Orthorhombic HfSnZnN from first principles

HfSnZnN was built from HfTiZnN (Cmcm; itself a constructed crystal) by replacing Ti by Sn.

Method
We optimised the atoms and lattice with plane-wave r2SCAN, keeping the symmetry. For comparison we relaxed it with the hybrid HSE06, PBEsol and the machine-learned potential PET-OMAD-S.

Computing times, on virtual CPUs of a shared AMD EPYC server
Method | k-points | One run
r2SCAN | 12×9×12 | 1.7 min on 2 CPUs
PBEsol | 12×9×12 | 1.9 min on 1 CPU
HSE06 | 10×7×10 | 52 s on 16 CPUs
PET-OMAD-S | n/a | under 1 s on 1 CPU
One run is the wall time to compute the 8-atom cell from scratch, at fixed geometry with those k-points, plus any analysis of its bands, orbitals and charges, which differs between methods.

An atom moved by 1.2 Å as the cell relaxed, so its bonds may not be those that it was built with. A machine-learned potential finds that this structure, once disturbed, distorts and gains at least 71 meV per atom. HSE06 tends to make a metal's bands too wide and its moments too large, so a GGA is often nearer to measurement. The density of states is a broadened average over interpolated bands, and can be 20% or more from the value at the Fermi level itself.

Properties
Property | r2SCAN | HSE06 | PBEsol | PET-OMAD-S
Formation energy (eV/atom) | −0.310 | −0.237 | −0.323 | −0.337
Volume per atom (Å³) | 18.72 | 18.94 | 17.99 | 17.79
Bulk modulus (GPa) | 49 | n/a | 63 | 68
Density of states within 0.4 eV of E_F (states/eV per atom) | 0.25 | 0.21 | 0.27 | n/a
Shear modulus (GPa) | 19 | n/a | 25 | 26
Debye temperature from elasticity (K) | 189 | n/a | 215 | 220

It has no band gap in r2SCAN. It has none in HSE06 either.

Stability
At 0 K, PBEsol finds no imaginary vibration at the zone centre, though PET-OMAD-S finds it unstable, with imaginary vibration in a supercell of 64 atoms (down to 71i cm⁻¹).

Structure
The crystal is orthorhombic (Cmcm). Its primitive cell in fractional coordinates:
a, b, c = 3.246, 4.27, 10.928 Å; α, β, γ = 90°, 81.46°, 90°
N 0.6421 0.75 0.7158
N 0.3579 0.25 0.2842
Sn 0.3142 0.75 0.3715
Sn 0.6858 0.25 0.6285
Zn 0.4714 0.75 0.0572
Zn 0.5286 0.25 0.9428
Hf 0.0859 0.75 0.8282
Hf 0.9141 0.25 0.1718